Relaxed structures from a DFT study of Te on Si's site at the Frank partial of interstitial type in Si (Fd-3m)

They can include metastable forms and reference structures, such as a clean host or a free molecule. Learned potentials proposed many of the starting structures, and made any amorphous part.

The defect in the dipole's cell (Si623Te, charge +2), relaxed in r2SCAN:
624
Lattice="20.0514 -20.3168 -0.0005 20.2121 20.3168 -0.0013 0 0 15.3992" pbc="T T T"
Si 25.357 -12.401 0.019
Si 18.648 -9.757 0.018
Si 14.119 -9.158 0.005
Si 20.897 -9.012 0.038
Si 14.134 -6.767 0.043
Si 25.555 6.8 0.039
Si 18.798 9.02 0.038
Si 25.578 9.192 0.003
Si 21.045 9.773 0.017
Si 14.342 12.39 0.017
Si 25.369 -10.058 0.055
Si 27.655 -9.54 0.096
Si 27.65 -7.16 0.102
Si 20.916 -6.661 0.077
Si 29.927 -6.633 0.105
Si 23.197 -5.978 0.093
Si 16.369 -5.897 0.067
Si 29.963 -4.245 0.096
Si 23.227 -3.601 0.132
Si 16.38 -3.517 0.117
Si 25.517 -2.901 0.14
Si 11.799 -2.81 0.121
Si 18.658 -2.737 0.126
Si 27.619 0.432 0.15
Si 21.029 2.754 0.126
Si 27.875 2.916 0.089
Si 23.303 3.542 0.113
Si 16.448 3.603 0.138
Si 23.323 5.922 0.065
Si 16.494 5.978 0.098
Si 9.777 6.556 0.13
Si 18.771 6.67 0.077
Si 12.042 7.132 0.116
Si 12.043 9.511 0.096
Si 14.325 10.048 0.056
Si 25.438 -0.475 0.248
Si 18.706 -0.366 0.192
Si 20.981 0.382 0.19
Si 14.163 2.892 0.166
Si 9.757 4.16 0.176
Si 14.173 0.472 0.278
Si 11.913 -0.296 0.425
Si 8.301 -1.337 1.473
Si 31.396 1.397 1.465
Si 6.013 -1.135 1.599
Si 33.687 1.152 1.612
Si 35.842 -1.947 1.748
Si 33.729 -1.115 1.664
Si 5.954 1.126 1.657
Si 3.844 1.956 1.741
Si 37.816 1.983 1.736
Si 22.089 18.35 1.734
Si 19.75 -19.147 1.753
Si 17.563 -15.993 1.839
Si 6.386 -4.764 1.842
Si 8.504 -3.632 1.841
Si 31.192 3.689 1.838
Si 33.317 4.802 1.839
Si 22.132 16.009 1.836
Si 19.942 19.159 1.753
Si 24.118 -16.062 1.871
Si 19.758 -15.203 1.857
Si 26.441 -13.256 1.944
Si 13.085 -13.19 1.869
Si 19.753 -12.872 1.899
Si 15.27 -12.223 1.89
Si 21.989 -12.148 1.92
Si 15.274 -9.866 1.927
Si 10.811 -9.566 1.893
Si 17.504 -9.015 1.947
Si 10.856 -7.188 1.889
Si 33.34 -4.748 1.894
Si 35.632 -4.249 1.87
Si 6.362 4.736 1.899
Si 28.842 7.226 1.889
Si 22.193 9.036 1.945
Si 28.888 9.604 1.892
Si 24.42 9.896 1.924
Si 17.709 12.151 1.919
Si 24.431 12.252 1.887
Si 19.941 12.884 1.897
Si 13.26 13.243 1.943
Si 26.614 13.228 1.867
Si 19.939 15.214 1.855
Si 28.74 -10.449 2.028
Si 22.004 -9.814 1.96
Si 24.282 -9.199 1.983
Si 31.012 -7.52 2.033
Si 24.29 -6.837 2.017
Si 17.518 -6.654 1.988
Si 26.579 -6.252 2.04
Si 12.978 -6.028 1.972
Si 19.781 -5.881 2.006
Si 12.966 -3.592 2.035
Si 19.809 -3.518 2.047
Si 15.227 -2.735 2.049
Si 24.458 2.764 2.046
Si 19.878 3.533 2.047
Si 26.712 3.633 2.032
Si 19.912 5.896 2.005
Si 26.718 6.071 1.969
Si 13.109 6.201 2.045
Si 22.173 6.675 1.986
Si 15.387 6.823 2.02
Si 8.694 7.489 2.04
Si 15.412 9.185 1.984
Si 17.685 9.816 1.96
Si 10.959 10.42 2.027
Si 26.559 -3.839 2.071
Si 28.881 -3.531 2.096
Si 22.098 -2.786 2.064
Si 22.122 -0.41 2.124
Si 17.567 0.423 2.123
Si 17.591 2.799 2.066
Si 10.791 3.153 2.135
Si 13.07 3.796 2.082
Si 15.302 -0.341 2.176
Si 24.388 0.371 2.178
Te 28.793 -0.768 2.372
Si 10.877 0.717 2.425
Si 8.826 -0.069 3.336
Si 31.04 0.204 3.412
Si 5.036 -1.925 3.546
Si 32.555 -1.609 3.601
Si 2.881 -1.158 3.649
Si 7.154 1.595 3.576
Si 34.666 1.953 3.554
Si 20.76 -18.342 3.683
Si 36.846 -1.141 3.669
Si 2.846 1.155 3.665
Si 36.818 1.172 3.653
Si 18.932 18.354 3.682
Si 20.832 -16 3.777
Si 23.049 -15.264 3.799
Si 16.472 -15.222 3.769
Si 23.077 -12.951 3.842
Si 16.433 -12.9 3.811
Si 18.647 -12.096 3.828
Si 11.957 -10.219 3.82
Si 9.708 -6.536 3.804
Si 5.182 -4.214 3.757
Si 9.727 -4.146 3.789
Si 32.257 -3.897 3.818
Si 7.445 3.88 3.821
Si 29.989 4.198 3.799
Si 34.512 4.242 3.757
Si 29.993 6.586 3.808
Si 32.131 7.735 3.799
Si 27.739 10.257 3.818
Si 21.052 12.113 3.826
Si 27.785 12.621 3.796
Si 23.263 12.923 3.808
Si 16.619 12.954 3.841
Si 23.227 15.244 3.767
Si 16.649 15.268 3.798
Si 18.863 16.012 3.775
Si 25.357 -12.399 3.87
Si 25.37 -10.057 3.908
Si 18.649 -9.755 3.869
Si 14.12 -9.158 3.855
Si 20.899 -9.009 3.889
Si 14.134 -6.767 3.893
Si 20.921 -6.658 3.927
Si 23.203 -5.973 3.949
Si 16.369 -5.896 3.917
Si 23.324 5.921 3.915
Si 16.494 5.978 3.948
Si 18.771 6.67 3.927
Si 25.556 6.8 3.891
Si 18.798 9.02 3.888
Si 25.578 9.191 3.852
Si 21.045 9.773 3.867
Si 14.324 10.048 3.908
Si 14.342 12.391 3.871
Si 27.656 -9.537 3.953
Si 27.652 -7.156 3.973
Si 29.927 -6.62 3.985
Si 23.239 -3.594 3.986
Si 16.381 -3.517 3.967
Si 25.533 -2.892 4.026
Si 11.799 -2.81 3.97
Si 18.659 -2.737 3.976
Si 18.707 -0.366 4.039
Si 20.982 0.382 4.039
Si 21.03 2.754 3.975
Si 14.163 2.892 4.016
Si 27.903 2.911 3.978
Si 23.305 3.541 3.967
Si 16.449 3.603 3.988
Si 9.757 4.16 4.026
Si 9.777 6.556 3.981
Si 12.042 7.133 3.968
Si 12.042 9.512 3.952
Si 29.958 -4.228 4.066
Si 25.519 -0.462 4.13
Si 14.173 0.472 4.128
Si 11.913 -0.296 4.275
Si 27.736 0.44 4.443
Si 8.3 -1.338 5.323
Si 6.012 -1.135 5.449
Si 31.424 1.413 5.42
Si 33.75 -1.117 5.528
Si 5.953 1.126 5.506
Si 33.712 1.147 5.461
Si 19.752 -19.146 5.604
Si 35.858 -1.951 5.597
Si 3.843 1.956 5.591
Si 37.819 1.984 5.589
Si 22.089 18.35 5.584
Si 19.942 19.16 5.603
Si 24.118 -16.062 5.721
Si 17.563 -15.991 5.689
Si 19.759 -15.201 5.706
Si 13.088 -13.188 5.723
Si 19.755 -12.87 5.749
Si 15.272 -12.221 5.741
Si 10.81 -9.566 5.744
Si 10.856 -7.188 5.739
Si 6.386 -4.764 5.691
Si 35.632 -4.251 5.72
Si 8.504 -3.632 5.691
Si 31.202 3.705 5.715
Si 6.362 4.736 5.749
Si 33.328 4.806 5.698
Si 28.839 7.228 5.743
Si 28.887 9.606 5.742
Si 24.431 12.252 5.736
Si 19.941 12.884 5.747
Si 26.614 13.228 5.716
Si 19.938 15.215 5.705
Si 22.131 16.01 5.686
Si 26.442 -13.255 5.795
Si 21.99 -12.145 5.77
Si 15.276 -9.865 5.777
Si 22.009 -9.809 5.811
Si 24.286 -9.186 5.835
Si 17.504 -9.014 5.798
Si 17.519 -6.653 5.838
Si 12.978 -6.028 5.822
Si 33.338 -4.742 5.754
Si 26.714 6.074 5.822
Si 22.173 6.674 5.836
Si 22.194 9.036 5.795
Si 15.412 9.186 5.835
Si 17.685 9.817 5.81
Si 24.42 9.895 5.774
Si 17.708 12.152 5.769
Si 13.258 13.248 5.796
Si 28.741 -10.45 5.882
Si 31.012 -7.519 5.901
Si 24.305 -6.823 5.87
Si 26.587 -6.212 5.897
Si 19.782 -5.88 5.856
Si 26.619 -3.803 5.938
Si 12.966 -3.592 5.885
Si 19.811 -3.517 5.896
Si 22.099 -2.786 5.916
Si 15.227 -2.736 5.899
Si 17.592 2.798 5.915
Si 24.461 2.76 5.897
Si 19.879 3.532 5.897
Si 26.713 3.639 5.902
Si 13.069 3.796 5.931
Si 19.913 5.895 5.855
Si 13.108 6.202 5.896
Si 15.387 6.823 5.87
Si 8.694 7.488 5.891
Si 10.958 10.422 5.883
Si 28.892 -3.157 5.986
Si 22.123 -0.41 5.968
Si 15.303 -0.341 6.025
Si 17.569 0.423 5.971
Si 24.389 0.363 6.03
Si 10.791 3.153 5.985
Si 28.844 -0.709 6.322
Si 10.876 0.717 6.274
Si 8.825 -0.068 7.186
Si 30.885 0.079 7.231
Si 5.035 -1.925 7.396
Si 32.552 -1.591 7.445
Si 7.152 1.595 7.426
Si 34.666 1.949 7.415
Si 20.761 -18.341 7.534
Si 2.88 -1.157 7.5
Si 36.85 -1.143 7.522
Si 2.846 1.155 7.516
Si 36.818 1.17 7.503
Si 18.935 18.353 7.534
Si 20.832 -15.999 7.627
Si 23.049 -15.263 7.648
Si 16.475 -15.222 7.622
Si 5.182 -4.213 7.607
Si 9.727 -4.146 7.639
Si 34.519 4.238 7.615
Si 27.785 12.622 7.646
Si 23.227 15.245 7.616
Si 16.648 15.269 7.649
Si 18.863 16.011 7.625
Si 16.434 -12.901 7.662
Si 23.079 -12.949 7.692
Si 25.358 -12.395 7.72
Si 18.647 -12.096 7.678
Si 11.956 -10.222 7.67
Si 18.65 -9.756 7.719
Si 14.118 -9.159 7.705
Si 20.898 -9.009 7.739
Si 14.134 -6.768 7.743
Si 9.707 -6.535 7.654
Si 32.253 -3.877 7.671
Si 7.445 3.88 7.67
Si 29.962 4.192 7.654
Si 29.986 6.58 7.661
Si 25.554 6.802 7.744
Si 32.125 7.731 7.651
Si 18.798 9.02 7.737
Si 25.578 9.193 7.702
Si 21.045 9.773 7.716
Si 27.739 10.258 7.668
Si 21.052 12.113 7.675
Si 14.342 12.394 7.722
Si 23.263 12.924 7.657
Si 16.619 12.955 7.692
Si 25.373 -10.052 7.757
Si 27.657 -9.527 7.801
Si 27.655 -7.144 7.817
Si 20.921 -6.659 7.777
Si 29.918 -6.564 7.826
Si 23.2 -5.972 7.797
Si 16.369 -5.897 7.767
Si 23.24 -3.596 7.837
Si 16.381 -3.518 7.816
Si 11.799 -2.811 7.82
Si 18.659 -2.737 7.825
Si 21.031 2.753 7.825
Si 27.896 2.847 7.823
Si 23.306 3.539 7.817
Si 16.448 3.603 7.837
Si 23.324 5.92 7.765
Si 16.494 5.978 7.797
Si 9.777 6.555 7.831
Si 18.771 6.67 7.776
Si 12.042 7.133 7.819
Si 12.042 9.513 7.804
Si 14.324 10.05 7.757
Si 29.943 -4.163 7.872
Si 25.525 -2.884 7.866
Si 18.709 -0.366 7.887
Si 20.984 0.381 7.887
Si 14.163 2.891 7.864
Si 9.757 4.16 7.876
Si 25.518 -0.462 7.978
Si 14.173 0.471 7.976
Si 11.912 -0.296 8.124
Si 27.77 0.327 8.141
Si 8.299 -1.337 9.173
Si 31.398 1.366 9.203
Si 6.011 -1.135 9.299
Si 33.684 1.149 9.312
Si 35.854 -1.948 9.447
Si 33.748 -1.112 9.373
Si 5.953 1.126 9.357
Si 3.843 1.956 9.442
Si 37.816 1.983 9.44
Si 22.089 18.35 9.435
Si 19.75 -19.147 9.454
Si 17.566 -15.992 9.541
Si 6.386 -4.763 9.541
Si 8.504 -3.632 9.54
Si 31.193 3.665 9.546
Si 33.312 4.793 9.545
Si 22.132 16.009 9.536
Si 19.943 19.159 9.455
Si 24.118 -16.062 9.57
Si 19.76 -15.201 9.557
Si 26.442 -13.254 9.644
Si 13.084 -13.199 9.571
Si 19.756 -12.871 9.599
Si 15.268 -12.226 9.59
Si 21.99 -12.144 9.62
Si 15.274 -9.869 9.627
Si 10.809 -9.566 9.593
Si 17.502 -9.016 9.647
Si 10.856 -7.188 9.589
Si 33.336 -4.737 9.597
Si 35.63 -4.248 9.57
Si 6.362 4.737 9.598
Si 28.835 7.228 9.593
Si 22.192 9.037 9.644
Si 28.886 9.605 9.593
Si 24.418 9.898 9.623
Si 17.71 12.151 9.618
Si 24.43 12.254 9.586
Si 19.942 12.884 9.597
Si 26.613 13.229 9.566
Si 13.255 13.254 9.643
Si 19.939 15.214 9.554
Si 28.741 -10.446 9.728
Si 22.01 -9.809 9.66
Si 24.285 -9.185 9.683
Si 31.005 -7.498 9.734
Si 24.306 -6.822 9.718
Si 17.517 -6.655 9.687
Si 26.586 -6.205 9.742
Si 12.978 -6.028 9.671
Si 19.779 -5.882 9.705
Si 12.966 -3.592 9.735
Si 19.808 -3.519 9.746
Si 15.226 -2.736 9.748
Si 24.463 2.755 9.746
Si 19.876 3.533 9.744
Si 26.718 3.626 9.732
Si 19.912 5.896 9.704
Si 26.716 6.063 9.669
Si 13.11 6.198 9.744
Si 22.171 6.676 9.684
Si 15.388 6.823 9.719
Si 8.694 7.491 9.74
Si 15.413 9.185 9.683
Si 17.686 9.817 9.659
Si 10.956 10.437 9.727
Si 26.623 -3.797 9.776
Si 28.899 -3.15 9.827
Si 22.095 -2.787 9.762
Si 22.119 -0.411 9.819
Si 17.566 0.423 9.818
Si 17.59 2.798 9.764
Si 10.791 3.152 9.835
Si 13.07 3.794 9.78
Si 15.301 -0.342 9.873
Si 24.382 0.358 9.87
Si 28.824 -0.708 10.122
Si 10.877 0.716 10.124
Si 8.827 -0.069 11.035
Si 30.866 0.079 11.051
Si 5.035 -1.925 11.246
Si 32.538 -1.588 11.286
Si 7.154 1.595 11.276
Si 34.657 1.944 11.258
Si 20.758 -18.342 11.385
Si 2.88 -1.158 11.351
Si 36.847 -1.142 11.371
Si 2.844 1.154 11.366
Si 36.811 1.17 11.354
Si 18.932 18.353 11.385
Si 20.833 -16 11.477
Si 23.05 -15.263 11.498
Si 16.471 -15.224 11.47
Si 23.078 -12.95 11.541
Si 16.433 -12.903 11.511
Si 18.646 -12.097 11.527
Si 11.956 -10.224 11.518
Si 9.707 -6.535 11.503
Si 5.182 -4.214 11.457
Si 9.727 -4.146 11.488
Si 32.253 -3.875 11.517
Si 7.445 3.879 11.519
Si 29.967 4.182 11.489
Si 34.515 4.234 11.459
Si 29.989 6.572 11.503
Si 32.125 7.729 11.497
Si 25.576 9.195 11.55
Si 27.737 10.261 11.517
Si 21.052 12.113 11.526
Si 27.784 12.623 11.496
Si 23.263 12.923 11.508
Si 16.619 12.955 11.539
Si 23.226 15.244 11.467
Si 16.65 15.268 11.495
Si 18.864 16.011 11.475
Si 25.358 -12.396 11.569
Si 25.372 -10.053 11.605
Si 18.648 -9.757 11.568
Si 27.657 -9.528 11.648
Si 14.117 -9.16 11.554
Si 20.897 -9.01 11.587
Si 14.133 -6.769 11.593
Si 20.919 -6.66 11.626
Si 23.198 -5.973 11.644
Si 16.368 -5.898 11.616
Si 23.321 5.922 11.612
Si 16.494 5.978 11.647
Si 18.771 6.67 11.626
Si 25.551 6.805 11.583
Si 18.798 9.02 11.587
Si 12.043 9.511 11.642
Si 21.045 9.773 11.567
Si 14.324 10.049 11.605
Si 14.343 12.392 11.565
Si 27.654 -7.146 11.659
Si 29.918 -6.568 11.672
Si 29.942 -4.168 11.708
Si 23.237 -3.597 11.682
Si 16.379 -3.519 11.666
Si 25.521 -2.886 11.703
Si 11.799 -2.811 11.67
Si 18.656 -2.738 11.674
Si 18.699 -0.367 11.736
Si 20.969 0.382 11.728
Si 21.025 2.754 11.672
Si 27.896 2.847 11.66
Si 14.164 2.891 11.715
Si 23.299 3.542 11.657
Si 16.449 3.603 11.687
Si 9.757 4.159 11.725
Si 9.777 6.555 11.678
Si 12.042 7.132 11.664
Si 25.513 -0.464 11.818
Si 14.175 0.471 11.828
Si 27.767 0.329 11.949
Si 11.914 -0.296 11.975
Si 8.3 -1.338 13.023
Si 31.389 1.358 13.034
Si 6.013 -1.135 13.148
Si 33.736 -1.116 13.216
Si 5.954 1.126 13.206
Si 33.677 1.146 13.158
Si 19.746 -19.147 13.306
Si 35.846 -1.949 13.295
Si 3.844 1.956 13.29
Si 37.812 1.982 13.29
Si 22.088 18.35 13.286
Si 19.94 19.159 13.306
Si 24.118 -16.062 13.42
Si 17.563 -15.993 13.389
Si 19.758 -15.202 13.406
Si 13.083 -13.199 13.418
Si 19.754 -12.871 13.448
Si 15.267 -12.226 13.439
Si 10.81 -9.566 13.441
Si 10.856 -7.188 13.438
Si 6.386 -4.763 13.392
Si 33.341 -4.743 13.437
Si 35.633 -4.25 13.417
Si 8.504 -3.632 13.391
Si 31.195 3.659 13.385
Si 6.362 4.736 13.448
Si 33.313 4.792 13.391
Si 28.837 7.229 13.433
Si 28.886 9.606 13.44
Si 24.431 12.252 13.437
Si 19.941 12.884 13.447
Si 26.613 13.228 13.417
Si 19.938 15.214 13.404
Si 22.131 16.009 13.386
Si 26.441 -13.256 13.492
Si 21.989 -12.146 13.469
Si 15.273 -9.87 13.476
Si 22.008 -9.811 13.509
Si 24.284 -9.189 13.532
Si 17.502 -9.017 13.496
Si 17.516 -6.656 13.537
Si 12.978 -6.028 13.521
Si 26.698 3.646 13.548
Si 26.71 6.079 13.51
Si 22.172 6.675 13.535
Si 22.193 9.036 13.495
Si 15.412 9.185 13.532
Si 17.685 9.817 13.509
Si 24.42 9.896 13.474
Si 17.708 12.152 13.468
Si 13.259 13.247 13.489
Si 28.741 -10.452 13.573
Si 31.014 -7.526 13.563
Si 24.302 -6.825 13.564
Si 26.583 -6.215 13.586
Si 19.778 -5.883 13.554
Si 26.613 -3.807 13.611
Si 12.966 -3.592 13.585
Si 19.805 -3.52 13.595
Si 22.091 -2.789 13.607
Si 15.227 -2.736 13.599
Si 17.591 2.798 13.615
Si 24.449 2.762 13.589
Si 19.877 3.532 13.595
Si 13.07 3.796 13.63
Si 19.912 5.895 13.555
Si 13.109 6.201 13.593
Si 15.387 6.823 13.569
Si 8.694 7.487 13.588
Si 10.959 10.418 13.569
Si 28.888 -3.167 13.66
Si 22.095 -0.413 13.66
Si 15.303 -0.341 13.726
Si 17.568 0.423 13.672
Si 24.35 0.365 13.687
Si 10.791 3.153 13.685
Si 28.842 -0.711 13.927
Si 10.878 0.717 13.974
Si 8.827 -0.069 14.885
Si 30.867 0.081 14.9
Si 5.036 -1.925 15.096
Si 32.529 -1.595 15.133
Si 7.154 1.595 15.125
Si 34.653 1.946 15.101
Si 20.761 -18.342 15.232
Si 2.882 -1.158 15.2
Si 36.84 -1.144 15.22
Si 2.846 1.155 15.215
Si 36.807 1.17 15.204
Si 18.928 18.353 15.235
Si 20.832 -16.001 15.327
Si 23.049 -15.265 15.348
Si 16.472 -15.224 15.319
Si 5.182 -4.214 15.307
Si 9.727 -4.146 15.338
Si 29.977 4.197 15.325
Si 34.514 4.236 15.306
Si 29.989 6.585 15.349
Si 32.128 7.734 15.345
Si 27.785 12.621 15.346
Si 23.227 15.244 15.316
Si 16.648 15.268 15.346
Si 18.863 16.011 15.326
Si 23.077 -12.952 15.391
Si 16.432 -12.902 15.36
Si 18.645 -12.098 15.377
Si 11.957 -10.22 15.367
Si 9.707 -6.536 15.353
Si 32.268 -3.889 15.364
Si 7.445 3.88 15.369
Si 27.739 10.257 15.367
Si 21.052 12.113 15.375
Si 23.263 12.923 15.358
Si 16.619 12.955 15.39
